Relaxed structures from a DFT study of an O vacancy near the interface of amorphous Al2O3 on amorphous In3GaZn2O8

They can include metastable forms and reference structures, such as a clean host or a free molecule. Learned potentials proposed many of the starting structures, and made any amorphous part.

A reaction's end (Al52Ga10HIn30O157Zn20, charge +1), relaxed in HSE06:
270
Lattice="11 0 0 0 11 0 0 0 26.1985" pbc="T T T"
O 7.559 9.457 0.229
O 0.337 10.056 0.212
In 8.396 3.442 0.326
In 2.606 3.738 0.66
Zn 6.955 0.196 0.849
Zn 3.581 0.315 0.751
H 5.486 7.647 0.793
O 9.303 5.117 1.016
In 3.467 7.477 1.095
O 1.329 7.693 1.139
In 9.389 9.073 1.095
O 5.934 2.98 1.194
Ga 5.767 4.853 1.196
O 3.951 5.25 1.355
In 0.134 5.988 1.412
Zn 0.093 2.381 1.623
O 9.217 2.211 1.725
O 3.259 9.67 1.762
O 3.264 2.013 1.903
Zn 1.325 9.719 1.968
O 1.086 3.956 2.272
O 5.867 0.014 2.45
O 9.472 7.46 2.396
O 0.865 0.765 2.605
O 6.557 5.733 2.62
O 8.85 10.478 2.584
Zn 8.5 5.701 2.689
In 5.265 1.957 2.879
O 3.928 7.247 3.122
Zn 4.109 5.206 3.444
Ga 10.311 0.064 3.529
Ga 2.329 1.544 3.486
Zn 8.855 2.684 3.543
O 0.589 6.482 3.594
O 0.238 9.417 3.633
In 4.303 9.461 3.565
O 7.145 1.913 3.951
O 9.437 4.473 4.016
O 4.793 3.547 4.105
Ga 10.21 7.705 4.109
O 3.659 0.448 4.23
O 6.15 8.896 4.218
In 7.283 10.66 4.2
In 0.654 4.423 4.307
Zn 2.321 7.114 4.297
O 10.023 1.468 4.622
In 6.464 6.891 4.614
O 2.671 5.273 4.843
O 1.773 2.578 4.896
O 8.559 7.129 4.997
O 2.955 8.738 5.182
Zn 1.17 9.469 5.394
In 6.315 2.906 5.598
O 8.857 10.159 5.606
O 6.871 5.009 5.662
O 10.855 8.066 5.88
O 6.369 0.481 6.012
Zn 4.353 0.527 6.06
In 8.982 4.956 6.064
O 5.122 6.904 6.236
In 3.08 3.924 6.28
O 0.136 4.85 6.278
In 9.157 1.044 6.506
Zn 1.157 1.593 6.541
O 4.517 2.43 6.578
O 8.104 2.951 6.745
In 8.912 8.393 6.856
O 1.147 10.656 6.863
Zn 0.386 6.563 7.076
In 3.895 8.26 7.102
Zn 5.849 5.47 7.31
O 10.589 2.083 7.478
O 9.359 6.387 7.636
O 4.32 10.284 7.581
O 2.128 2.804 7.773
O 1.803 7.763 7.84
O 7.173 8.713 7.939
In 6.456 10.739 8.011
O 4.155 4.713 8.082
Ga 0.937 9.465 8.222
O 8.374 0.548 8.418
In 4.014 2.515 8.697
O 10.19 9.098 8.756
O 5.958 1.705 8.923
In 7.77 2.774 8.851
O 6.811 4.822 8.905
In 0.353 2.996 9.13
O 4.382 8.013 9.193
Zn 8.629 5.585 9.253
O 9.417 3.829 9.723
Zn 2.257 7.511 9.806
In 6.553 8.12 9.843
O 1.836 9.627 9.828
In 3.976 10.071 9.853
O 3.307 1.024 9.96
In 4.784 5.217 10.048
In 9.247 0.111 10.238
O 6.09 10.148 10.154
O 10.901 1.272 10.309
Ga 10.131 8.058 10.333
O 1.78 3.786 10.394
O 8.486 7.193 10.399
O 0.505 6.916 10.618
Zn 1.559 0.432 10.654
O 4.581 3.263 10.704
Zn 5.928 1.653 10.93
O 7.948 1.695 10.899
O 3.184 6.332 11.047
O 5.98 6.514 11.126
O 9.822 9.515 11.514
Ga 2.95 2.846 11.575
In 9.168 3.001 11.905
In 1.38 5.353 11.85
O 3.716 9.534 12.014
Zn 7.829 6.438 12.16
O 2.096 1.367 12.292
In 4.463 7.483 12.295
O 10.814 4.011 12.432
O 7.923 4.576 12.635
O 5.345 1.219 12.697
O 6.204 8.538 12.741
O 2.886 4.171 12.843
Zn 5.505 10.33 12.819
O 10.012 1.414 13.29
Ga 9.904 8.982 13.307
O 8.677 7.603 13.511
Ga 0.832 1.463 13.583
In 2.454 9.452 13.662
O 0.607 8.406 13.75
O 0.85 5.698 13.999
O 3.395 7.537 14.016
Ga 5.9 2.046 14.211
Al 10.934 4.239 14.156
O 5.668 3.889 14.272
Al 7.505 4.229 14.312
Zn 3.839 4.488 14.383
O 7.707 2.427 14.453
In 7.11 8.513 14.611
O 1.353 10.982 14.553
O 0.925 2.904 14.725
O 6.349 10.462 14.692
O 9.414 9.95 14.83
Al 0.726 7.106 14.956
O 9.435 4.501 15.06
In 9.139 1.092 15.205
O 7.272 5.707 15.39
O 3.043 9.388 15.739
O 5.251 1.582 15.934
O 4.041 5.78 15.922
O 10.186 7.269 15.874
Al 3.621 7.637 15.861
Al 8.964 5.973 15.98
O 5.608 7.689 15.97
O 1.903 6.878 16.218
Al 6.147 0.075 16.304
O 3.005 3.536 16.273
Al 9.75 8.979 16.312
Al 1.804 10.546 16.258
Al 5.756 5.867 16.417
Al 1.209 2.654 16.478
O 8.062 8.495 16.635
O 10.375 2.08 16.675
Al 2.372 5.198 16.703
O 7.826 0.426 16.795
O 2.039 1.163 16.882
Al 4.543 2.889 16.945
O 0.277 9.74 16.936
O 0.647 4.313 17.058
O 5.731 4.198 17.242
Al 9.774 3.59 17.406
O 5.489 9.868 17.415
Al 6.523 8.29 17.503
O 8.894 5.179 17.567
O 8.037 2.913 17.847
O 3.829 7.771 17.873
O 6.614 6.422 17.988
Al 7.258 4.482 18.134
O 2.572 10.295 18.233
Al 7.916 1.255 18.345
Al 4.061 9.427 18.333
O 4.2 2.063 18.445
O 2.537 5.314 18.454
Al 2.549 1.167 18.697
Al 0.818 9.637 18.672
O 1.42 2.575 18.843
Al 2.684 6.974 18.949
Al 1.101 4.378 19.087
O 6.463 0.658 19.175
O 10.198 3.508 19.2
O 1.313 8.023 19.174
O 6.787 8.564 19.262
O 10.133 9.102 19.264
O 9.317 0.911 19.374
O 0.045 5.765 19.488
O 0.742 0.194 19.605
Al 10.882 1.865 19.565
Al 7.201 6.837 19.704
O 7.475 4.779 19.899
Al 10.651 7.46 19.915
Al 5.061 1.605 19.955
Al 9.424 5.061 19.957
O 8.913 6.831 20.034
O 4.504 9.413 20.14
Al 6.363 10.046 20.272
Al 9.486 10.376 20.253
O 3.345 0.936 20.391
O 3.42 6.798 20.541
O 1.872 4.318 20.909
O 5.927 6.446 20.914
O 5.849 2.919 20.988
O 7.963 10.225 21.049
O 0.431 1.908 21.303
Al 4.797 7.822 21.26
O 5.564 0.434 21.385
Al 6.128 4.707 21.365
Al 0.924 0.185 21.492
Al 3.783 10.556 21.454
O 9.794 4.66 21.645
O 0.123 7.462 21.634
O 2.094 9.839 21.588
Al 2.927 5.533 21.665
O 10.384 10.388 21.757
O 6.117 8.852 21.965
Al 1.374 3.111 22.086
Al 6.474 1.758 22.27
O 4.359 4.681 22.341
Al 1.679 8.156 22.398
Al 0.07 5.777 22.52
O 3.619 8.168 22.613
Al 7.539 9.577 22.622
O 8.128 2.313 22.705
O 1.839 6.315 22.808
O 7.133 4.877 22.923
O 2.756 2.425 23.024
Al 8.802 4.12 23.009
O 0.629 4.063 23.32
O 3.965 10.916 23.271
O 0.995 0.423 23.437
Al 10.397 9.941 23.435
Al 4.13 3.399 23.549
O 8.913 8.855 23.477
O 7.056 0.081 23.567
O 5.559 2.348 23.701
O 9.775 5.896 23.768
Al 2.631 0.852 23.868
O 0.721 8.799 23.874
Al 8.441 1.365 24.204
Al 4.112 7.92 24.248
Al 5.405 10.819 24.301
Al 6.525 5.712 24.386
O 9.796 0.272 24.547
Al 9.2 7.361 24.457
O 9.359 3.383 24.595
O 5.02 6.495 24.55
O 5.374 9.12 24.762
Al 0.097 3.813 24.951
O 7.532 7.063 24.986
Al 0.504 0.577 25.329
O 4.032 3.357 25.331
O 2.799 8.103 25.381
O 2.328 0.6 25.539
O 7.46 1.747 25.648
Al 5.68 2.481 25.609
Al 0.98 8.417 25.639
O 6.619 4.527 25.703
O 5.178 0.701 25.824
O 10.234 7.775 25.806
Al 6.49 8.247 25.797
O 0.418 2.288 25.852
O 1.055 4.898 25.969

A reaction's end (Al52Ga10HIn30O157Zn20, charge +1), relaxed in HSE06:
270
Lattice="11 0 0 0 11 0 0 0 26.1985" pbc="T T T"
O 0.352 10.045 0.21
In 8.395 3.447 0.309
O 7.51 9.383 0.285
In 2.592 3.719 0.637
Zn 3.571 0.337 0.749
Zn 6.916 0.148 0.821
Ga 5.641 4.787 0.934
O 9.357 5.115 1.005
In 3.808 7.613 0.995
O 5.992 2.969 1.137
O 1.446 7.685 1.111
In 9.389 9.084 1.085
O 3.922 5.181 1.381
In 0.212 6.013 1.356
Zn 0.094 2.403 1.603
O 9.219 2.24 1.727
O 3.277 9.73 1.794
O 3.295 2.035 1.907
H 6.363 6.714 2.023
Zn 1.354 9.603 1.95
O 1.075 3.985 2.258
O 6.607 5.804 2.275
O 9.449 7.504 2.441
O 5.892 0.035 2.472
O 0.884 0.805 2.582
O 8.879 10.493 2.586
Zn 8.6 5.723 2.682
In 5.305 1.992 2.849
O 4.014 7.259 3.141
Zn 4.138 5.242 3.426
Ga 10.358 0.099 3.483
Ga 2.346 1.553 3.479
Zn 8.889 2.704 3.544
O 0.607 6.52 3.586
O 0.272 9.443 3.636
In 4.32 9.488 3.578
O 7.176 1.941 3.955
O 4.926 3.622 4.042
O 9.418 4.51 4.037
Ga 10.246 7.752 4.123
O 3.67 0.473 4.249
Zn 2.368 7.135 4.234
In 7.323 10.718 4.199
In 0.683 4.462 4.284
O 6.176 8.953 4.266
O 10.038 1.47 4.617
O 2.702 5.291 4.842
O 1.788 2.605 4.883
In 6.527 7.097 5
O 8.611 7.174 5.072
O 2.979 8.749 5.195
Zn 1.207 9.503 5.394
In 6.326 2.962 5.578
O 8.854 10.178 5.645
O 6.872 5.102 5.716
O 10.898 8.101 5.896
O 6.386 0.529 6.021
Zn 4.373 0.59 6.064
In 9.014 4.977 6.095
In 3.032 3.971 6.322
O 0.18 4.876 6.264
O 5.094 6.944 6.442
In 9.155 1.075 6.5
Zn 1.147 1.616 6.512
O 4.523 2.51 6.559
O 8.103 3 6.739
In 8.995 8.448 6.924
O 1.151 10.682 6.875
Zn 0.419 6.584 7.076
In 3.831 8.338 7.164
O 10.584 2.137 7.449
Zn 5.824 5.428 7.394
O 4.318 10.352 7.602
O 9.404 6.398 7.667
O 2.129 2.788 7.779
O 1.798 7.796 7.876
O 7.182 8.716 7.92
In 6.466 10.755 8.004
O 4.127 4.713 8.146
Ga 0.94 9.504 8.243
O 8.382 0.575 8.421
In 4.02 2.524 8.698
O 10.194 9.117 8.773
O 5.955 1.714 8.922
In 7.772 2.78 8.854
O 6.823 4.804 8.951
In 0.354 2.989 9.135
Zn 8.643 5.585 9.271
O 4.356 8.088 9.254
O 9.424 3.827 9.73
Zn 2.262 7.549 9.85
In 6.543 8.136 9.833
O 1.839 9.654 9.846
In 3.992 10.128 9.897
O 3.29 1.068 9.998
In 4.771 5.202 10.111
O 6.123 10.171 10.148
In 9.222 0.116 10.257
O 10.887 1.263 10.29
Ga 10.132 8.06 10.348
O 1.787 3.772 10.396
O 8.482 7.207 10.394
O 0.51 6.927 10.635
Zn 1.535 0.43 10.679
O 4.594 3.251 10.726
Zn 5.937 1.671 10.942
O 7.942 1.704 10.908
O 3.182 6.339 11.071
O 5.978 6.533 11.123
O 9.82 9.522 11.52
Ga 2.951 2.807 11.57
In 9.164 3.008 11.911
In 1.39 5.339 11.852
O 3.719 9.557 12.033
Zn 7.822 6.447 12.155
O 2.079 1.345 12.31
In 4.465 7.506 12.301
O 10.816 4.011 12.428
O 7.909 4.58 12.617
O 5.338 1.224 12.703
O 6.21 8.55 12.737
O 2.887 4.143 12.835
Zn 5.508 10.34 12.848
O 9.999 1.408 13.286
Ga 9.901 8.981 13.313
O 8.676 7.601 13.505
Ga 0.815 1.451 13.598
O 0.603 8.398 13.743
In 2.444 9.457 13.671
O 0.865 5.688 14.001
O 3.388 7.542 14.013
Ga 5.894 2.056 14.214
Al 10.937 4.237 14.153
O 5.665 3.896 14.262
Al 7.504 4.235 14.299
O 7.703 2.431 14.445
Zn 3.829 4.477 14.379
In 7.111 8.506 14.612
O 1.327 10.969 14.568
O 0.917 2.897 14.726
O 6.352 10.457 14.696
O 9.408 9.945 14.832
O 9.424 4.509 15.025
Al 0.722 7.1 14.952
In 9.125 1.088 15.205
O 7.266 5.709 15.376
O 3.034 9.385 15.74
O 5.246 1.578 15.931
O 4.031 5.772 15.911
O 10.181 7.264 15.865
Al 3.614 7.631 15.859
Al 8.96 5.967 15.966
O 5.601 7.681 15.957
O 1.895 6.873 16.216
Al 6.141 0.071 16.307
O 2.998 3.528 16.266
Al 9.744 8.972 16.315
Al 1.794 10.536 16.271
Al 5.748 5.857 16.403
Al 1.201 2.644 16.48
O 8.056 8.486 16.63
O 10.367 2.07 16.668
Al 2.36 5.188 16.692
O 7.822 0.416 16.793
O 2.036 1.155 16.88
Al 4.532 2.88 16.945
O 0.265 9.732 16.944
O 0.635 4.303 17.048
O 5.725 4.187 17.227
Al 9.771 3.575 17.411
O 5.478 9.857 17.402
O 8.889 5.162 17.544
Al 6.513 8.28 17.493
O 8.032 2.897 17.84
O 3.821 7.761 17.857
O 6.61 6.41 17.97
Al 7.255 4.469 18.115
O 2.557 10.284 18.227
Al 7.91 1.241 18.347
Al 4.049 9.417 18.322
O 4.192 2.049 18.441
O 2.528 5.3 18.44
Al 2.54 1.156 18.699
Al 0.807 9.629 18.681
O 1.408 2.563 18.834
Al 2.673 6.961 18.932
Al 1.099 4.366 19.088
O 6.456 0.633 19.163
O 10.189 3.495 19.201
O 1.305 8.01 19.165
O 6.782 8.55 19.246
O 10.125 9.092 19.27
O 9.308 0.901 19.38
O 0.038 5.753 19.477
O 0.73 0.184 19.612
Al 10.874 1.852 19.57
Al 7.197 6.825 19.686
Al 5.056 1.577 19.947
O 7.475 4.762 19.877
Al 10.645 7.446 19.911
Al 9.419 5.05 19.955
O 8.908 6.817 20.021
O 4.491 9.395 20.118
Al 6.356 10.019 20.272
Al 9.477 10.365 20.261
O 3.341 0.914 20.385
O 3.418 6.771 20.512
O 1.869 4.3 20.892
O 5.918 6.423 20.88
O 5.864 2.885 20.962
O 7.956 10.202 21.053
Al 4.789 7.798 21.225
O 0.424 1.901 21.304
Al 6.124 4.68 21.322
O 5.556 0.403 21.373
Al 3.766 10.521 21.448
Al 0.908 0.177 21.512
O 9.792 4.656 21.642
Al 2.926 5.516 21.644
O 0.114 7.45 21.628
O 2.07 9.828 21.578
O 10.366 10.382 21.771
O 6.113 8.823 21.925
Al 1.378 3.102 22.08
Al 6.479 1.722 22.247
O 4.362 4.645 22.289
Al 1.67 8.148 22.396
Al 0.061 5.775 22.527
O 3.615 8.176 22.56
Al 7.521 9.536 22.623
O 8.134 2.28 22.687
O 1.842 6.303 22.789
O 7.148 4.859 22.856
O 2.763 2.431 23.026
Al 8.794 4.077 22.98
O 0.622 4.056 23.304
O 3.959 10.9 23.263
O 1.008 0.428 23.435
Al 10.363 9.893 23.437
O 7.053 0.058 23.55
Al 4.147 3.399 23.535
O 8.886 8.817 23.494
O 5.561 2.321 23.67
O 9.78 5.895 23.785
Al 2.641 0.856 23.863
O 0.692 8.78 23.864
Al 8.444 1.327 24.185
Al 4.113 7.896 24.194
Al 6.529 5.709 24.297
Al 5.404 10.77 24.279
O 4.989 6.426 24.404
O 9.797 0.238 24.542
Al 9.179 7.335 24.503
O 9.35 3.373 24.576
O 5.419 9.065 24.691
Al 0.084 3.801 24.93
O 7.498 7.03 25.013
Al 0.509 0.563 25.317
O 4.071 3.355 25.327
O 2.801 8.165 25.292
O 2.334 0.634 25.537
Al 5.718 2.432 25.55
O 7.481 1.709 25.632
O 6.618 4.457 25.559
Al 1.027 8.409 25.628
O 5.189 0.663 25.803
O 0.395 2.277 25.838
O 10.251 7.754 25.837
O 1.069 4.873 25.931
Al 6.395 8.176 25.873

A reaction's end (Al52Ga10HIn30O157Zn20, charge +1), relaxed in r2SCAN:
270
Lattice="11 0 0 0 11 0 0 0 26.1985" pbc="T T T"
O 0.329 10.14 0.19
In 8.368 3.462 0.341
O 7.539 9.506 0.268
Zn 3.588 0.37 0.73
In 2.59 3.677 0.693
Zn 6.927 0.261 0.842
In 3.899 7.859 0.933
O 9.407 5.085 0.996
O 1.504 7.846 1.09
In 9.408 9.202 1.081
O 6.002 2.986 1.234
In 0.095 6.295 1.23
Ga 5.808 4.856 1.273
O 3.985 5.182 1.298
Zn 0.028 2.277 1.625
O 9.16 2.188 1.73
O 3.289 9.79 1.815
O 3.37 1.995 1.865
Zn 1.352 9.75 1.966
H 3.834 5.832 2.104
O 9.471 7.511 2.334
O 5.896 0.037 2.484
O 1.315 3.466 2.501
O 0.882 0.704 2.639
O 6.686 5.78 2.598
O 8.879 10.516 2.636
Zn 8.615 5.657 2.664
In 5.252 2.003 2.938
O 3.909 6.92 3.027
Ga 2.252 1.779 3.415
O 0.562 6.409 3.441
Ga 10.351 0.038 3.612
Zn 8.854 2.676 3.554
O 0.249 9.366 3.623
In 4.35 9.681 3.588
O 7.148 1.937 3.985
O 9.464 4.454 4.028
Zn 2.269 7.117 4.044
Ga 10.236 7.696 4.055
O 3.677 0.634 4.222
O 4.833 3.621 4.197
In 7.311 10.683 4.197
In 0.65 4.398 4.306
Zn 4.311 5.418 4.29
O 6.128 8.918 4.275
In 6.594 6.917 4.523
O 10.042 1.489 4.65
O 1.767 2.576 5.029
O 8.626 7.139 4.962
O 2.988 8.708 5.013
O 2.507 5.384 5.08
Zn 1.219 9.419 5.357
O 8.911 10.137 5.581
In 6.294 2.879 5.665
O 6.931 5.015 5.672
O 10.928 7.986 5.831
O 6.352 0.494 6.01
O 4.978 6.679 5.956
Zn 4.29 0.555 6.077
In 9.007 4.886 6.109
O 0.138 4.741 6.333
In 2.905 3.91 6.431
In 9.154 1.017 6.521
Zn 1.137 1.526 6.579
O 4.457 2.437 6.628
O 8.104 2.919 6.784
In 8.978 8.359 6.837
O 1.178 10.595 6.83
Zn 0.451 6.488 7.024
In 3.895 8.153 6.957
Zn 5.82 5.417 7.259
O 4.3 10.188 7.492
O 10.581 1.994 7.558
O 9.401 6.362 7.637
O 1.832 7.712 7.788
O 7.133 8.598 7.788
O 2.087 2.69 7.901
In 6.447 10.661 7.965
O 4.125 4.722 8.087
Ga 0.959 9.411 8.193
O 8.36 0.464 8.414
In 4.016 2.46 8.739
O 10.201 9.057 8.714
O 5.959 1.641 8.925
In 7.757 2.73 8.884
O 6.796 4.826 8.877
O 4.425 7.866 9.047
In 0.341 2.956 9.205
Zn 8.647 5.543 9.236
Zn 2.263 7.429 9.743
In 6.572 8.011 9.73
O 9.398 3.797 9.752
O 1.846 9.55 9.808
In 3.99 9.944 9.786
O 3.373 0.908 9.964
In 4.778 5.207 10.042
O 6.106 10.038 10.072
In 9.258 0.071 10.235
Ga 10.143 8.016 10.3
O 10.934 1.212 10.369
O 1.807 3.777 10.427
O 8.494 7.158 10.365
Zn 1.618 0.386 10.644
O 0.506 6.856 10.558
O 4.591 3.233 10.714
Zn 5.902 1.575 10.92
O 7.929 1.643 10.903
O 3.186 6.336 11.042
O 5.994 6.492 11.132
O 9.846 9.467 11.488
Ga 2.973 2.851 11.625
In 9.131 2.965 11.943
In 1.379 5.354 11.86
O 3.736 9.504 11.974
Zn 7.829 6.436 12.144
O 2.126 1.348 12.293
In 4.487 7.457 12.314
O 10.803 3.988 12.419
O 7.897 4.574 12.608
O 5.307 1.2 12.69
O 6.222 8.54 12.746
Zn 5.493 10.314 12.827
O 2.904 4.19 12.868
O 10 1.368 13.267
Ga 9.912 8.963 13.288
O 8.698 7.569 13.494
Ga 0.822 1.45 13.554
In 2.461 9.466 13.632
O 0.619 8.396 13.719
O 0.849 5.69 13.997
O 3.384 7.534 14.014
Al 10.922 4.234 14.144
Ga 5.895 2.039 14.194
O 5.663 3.885 14.261
Al 7.495 4.24 14.296
O 7.712 2.425 14.404
Zn 3.844 4.508 14.409
O 1.331 10.976 14.543
In 7.138 8.521 14.609
O 0.909 2.89 14.701
O 6.356 10.483 14.679
O 9.398 9.926 14.812
Al 0.73 7.11 14.943
O 9.411 4.508 15.025
In 9.136 1.082 15.2
O 7.257 5.728 15.365
O 3.05 9.408 15.721
O 5.247 1.595 15.926
O 4.037 5.794 15.927
O 10.19 7.275 15.859
Al 3.623 7.655 15.86
Al 8.956 5.985 15.954
O 5.605 7.709 15.963
O 1.898 6.899 16.215
Al 6.142 0.088 16.297
O 2.995 3.549 16.26
Al 9.754 8.98 16.314
Al 1.804 10.559 16.252
Al 5.755 5.885 16.415
Al 1.199 2.664 16.458
O 8.067 8.495 16.639
O 10.368 2.089 16.674
Al 2.35 5.209 16.694
O 7.826 0.425 16.792
O 2.029 1.178 16.875
Al 4.535 2.902 16.939
O 0.271 9.758 16.933
O 0.628 4.329 17.023
O 5.728 4.21 17.235
Al 9.77 3.608 17.403
O 5.482 9.883 17.401
O 8.881 5.194 17.54
Al 6.519 8.309 17.498
O 8.031 2.922 17.835
O 3.821 7.789 17.861
O 6.608 6.438 17.985
Al 7.255 4.493 18.136
O 2.56 10.31 18.221
Al 7.909 1.267 18.342
Al 4.052 9.448 18.323
O 4.187 2.077 18.438
O 2.522 5.325 18.445
Al 2.529 1.186 18.704
Al 0.811 9.668 18.677
O 1.413 2.608 18.844
Al 2.673 6.99 18.936
Al 1.099 4.402 19.111
O 6.454 0.67 19.166
O 10.184 3.536 19.204
O 1.308 8.048 19.172
O 6.795 8.59 19.252
O 10.126 9.132 19.27
O 9.307 0.934 19.38
O 0.035 5.792 19.478
O 0.746 0.236 19.604
Al 10.87 1.895 19.57
Al 7.203 6.862 19.699
O 7.491 4.79 19.901
Al 10.647 7.486 19.918
Al 5.048 1.621 19.953
Al 9.422 5.084 19.982
O 8.911 6.858 20.049
O 4.493 9.433 20.116
Al 6.358 10.061 20.274
Al 9.463 10.398 20.263
O 3.332 0.953 20.394
O 3.414 6.802 20.52
O 1.838 4.359 20.931
O 5.919 6.458 20.886
O 5.849 2.934 20.977
O 7.952 10.246 21.07
Al 4.79 7.836 21.216
O 0.406 1.959 21.312
O 5.551 0.445 21.379
Al 6.113 4.727 21.366
Al 0.909 0.235 21.509
Al 3.767 10.558 21.457
O 0.118 7.491 21.64
O 2.063 9.88 21.58
O 9.808 4.703 21.679
Al 2.92 5.565 21.672
O 10.37 10.427 21.762
O 6.114 8.857 21.922
Al 1.349 3.152 22.122
Al 6.472 1.768 22.262
O 4.358 4.698 22.314
Al 1.672 8.209 22.401
O 3.621 8.248 22.54
Al 0.075 5.827 22.567
Al 7.5 9.586 22.643
O 8.13 2.348 22.677
O 1.853 6.369 22.83
O 7.134 4.915 22.927
O 2.763 2.472 23.015
Al 8.778 4.121 22.999
O 3.965 10.947 23.278
O 1.006 0.498 23.431
O 0.647 4.114 23.384
Al 10.341 9.953 23.43
O 7.056 0.139 23.539
O 8.873 8.866 23.518
Al 4.133 3.443 23.553
O 5.563 2.386 23.696
O 9.803 5.944 23.839
Al 2.646 0.907 23.867
O 0.681 8.855 23.858
Al 8.443 1.413 24.189
Al 4.155 7.995 24.165
Al 5.418 10.862 24.293
Al 6.514 5.748 24.399
O 4.993 6.511 24.404
O 9.785 0.306 24.528
Al 9.177 7.388 24.527
O 9.337 3.406 24.592
O 5.489 9.143 24.655
Al 0.059 3.88 25.008
O 7.512 7.078 25.093
O 2.84 8.352 25.242
Al 0.497 0.639 25.291
O 4.027 3.373 25.339
O 2.324 0.685 25.542
O 7.455 1.77 25.634
Al 5.686 2.535 25.613
Al 1.077 8.55 25.61
O 6.582 4.533 25.704
O 5.191 0.729 25.824
O 10.291 7.804 25.845
O 0.38 2.329 25.87
Al 6.428 8.281 25.893
O 1.04 4.896 26.105
